Relaxed structures: amorphous SiO2/HfO2 with an oxide layer of 50% Ag and 50% Ti

Each slab has the added oxide between SiO2 below and HfO2 above. Learned potentials melted, quenched and relaxed it. DFT then relaxed only its middle, for up to 12 steps.

A slab (Ag4Hf24O106Si24Ti4), relaxed in r2SCAN:
162
Lattice="10.5 0 0 0 10.5 0 0 0 29" pbc="T T F"
O 0.847 8.879 5.227
O 0.932 1.259 5.443
O 0.265 6.257 5.554
O 2.784 7.264 5.569
Si 1.23 7.497 5.997
O 1.045 3.868 6.148
Si 0.783 10.255 6.078
O 8.918 4.305 6.216
O 5.348 8.243 6.179
O 4.71 5.647 6.307
Si 4.135 7.156 6.426
Si 10.377 4.962 6.461
Si 1.398 2.364 6.572
O 9.794 10.191 6.675
O 8.168 1.87 6.798
O 2.973 2.084 6.873
O 4.761 0.127 6.964
O 6.418 3.913 6.994
O 2.071 10.156 7.097
Si 7.937 3.423 7.171
Si 5.804 9.42 7.248
O 7.31 9.97 7.179
Si 8.584 0.428 7.422
Si 3.33 0.616 7.503
Si 5.347 4.935 7.623
O 1.03 7.616 7.627
O 0.608 2.029 7.953
O 10.328 5.417 8.023
O 3.703 7.353 7.985
O 4.253 4.157 8.532
O 5.888 6.121 8.645
O 8.192 3.64 8.745
Si 0.256 6.779 8.792
O 5.713 8.797 8.751
O 9.165 0.664 8.943
Si 4.938 7.411 9.042
O 3.46 0.611 9.11
Si 10.476 1.523 9.359
O 9.395 7.404 9.474
O 1.323 6.714 10.018
Si 4.033 3.661 10.074
O 1.075 0.704 10.191
O 10.033 2.729 10.327
O 2.704 2.771 10.271
Si 8.748 3.682 10.253
Si 2.632 1.131 10.388
O 4.374 7.481 10.546
O 5.247 2.732 10.661
O 9.183 5.146 10.69
Si 9.035 6.72 10.922
O 4.006 4.946 11.031
O 7.659 3.244 11.355
O 7.539 7.056 11.463
Si 1.256 7.367 11.532
O 3.269 0.47 11.689
Si 3.978 6.393 11.697
O 1.508 8.922 11.734
Si 6.23 2.808 11.934
O 10.201 7.095 11.984
O 2.501 6.615 12.319
Ag 5.164 9.742 12.263
O 6.446 1.361 12.691
O 5.177 6.599 12.775
Si 6.76 6.958 12.899
O 5.748 3.811 13.132
Ti 2.152 10.08 13.069
O 8.952 1.073 13.632
O 1.754 1.297 13.63
O 6.87 8.424 13.577
O 7.43 5.862 13.874
Si 7.424 1.214 14.007
O 3.475 9.364 13.968
O 10.459 3.48 14.318
O 0.547 9.607 14.364
O 10.46 6.788 14.621
Hf 0.147 1.431 14.691
Ti 6.565 4.421 14.672
O 6.881 0.031 14.965
O 7.157 2.564 14.951
Ti 10.128 5.016 15.134
Si 7.282 8.957 15.075
Si 10.419 8.335 15.181
O 8.828 8.696 15.415
O 8.457 4.536 15.912
Ag 3.84 9.679 15.939
O 5.425 4.732 16.006
Ag 3.393 1.955 16.153
Ag 3.068 4.863 16.167
O 6.355 8.33 16.229
O 9.218 1.371 16.444
O 1.247 1.545 16.459
O 0.814 4.846 16.51
Ti 8.179 2.82 16.622
O 0.698 8.263 16.615
O 6.882 3.074 17.885
O 4.067 3.238 17.971
O 4.46 9.676 17.951
O 4.291 6.49 18.055
Hf 5.723 8.032 18.062
Hf 0.311 1.421 18.189
O 9.407 3.109 18.183
O 6.813 6.284 18.154
O 9.504 6.519 18.195
Hf 5.573 4.653 18.298
Hf 0.176 4.791 18.448
O 10.014 10.005 18.423
Hf 0.366 8.089 18.532
O 1.311 3.252 19.049
O 1.458 6.181 19.027
O 2.111 0.904 19.086
O 7.237 8.495 19.317
O 2.095 8.517 19.474
O 7.233 1.081 19.63
Hf 3.157 2.779 19.646
Hf 3.469 10.034 19.63
Hf 8.156 6.449 19.686
Hf 3.218 6.673 19.738
Hf 8.059 2.877 19.768
Hf 8.469 10.075 19.78
O 6.932 4.604 19.935
O 4.153 4.743 20.081
O 4.387 1.265 20.246
O 9.705 1.364 20.196
O 9.526 4.808 20.192
O 4.564 8.203 20.17
O 9.607 8.154 20.236
O 3.21 3.005 21.841
O 8.457 3.003 21.838
O 3.205 6.496 21.843
O 8.454 6.496 21.845
O 3.208 9.995 21.845
O 8.456 9.993 21.843
O 0.482 2.999 22.038
O 5.734 2.998 22.033
O 0.48 6.498 22.047
O 5.731 6.497 22.041
O 0.482 9.995 22.041
O 5.732 9.996 22.038
Hf 4.62 1.248 22.327
Hf 9.87 1.248 22.325
Hf 4.617 4.747 22.326
Hf 9.867 4.747 22.33
Hf 4.617 8.245 22.328
Hf 9.867 8.247 22.334
Hf 1.954 2.998 23.425
Hf 7.204 2.998 23.422
Hf 1.953 6.496 23.43
Hf 7.202 6.496 23.428
Hf 1.953 9.996 23.429
Hf 7.202 9.996 23.426
O 3.248 1.249 23.797
O 8.496 1.25 23.792
O 3.245 4.747 23.8
O 8.496 4.746 23.802
O 3.245 8.246 23.798
O 8.494 8.247 23.803
O 0.807 1.248 23.852
O 6.057 1.249 23.851
O 0.805 4.746 23.857
O 6.055 4.746 23.851
O 0.804 8.249 23.861
O 6.054 8.248 23.854
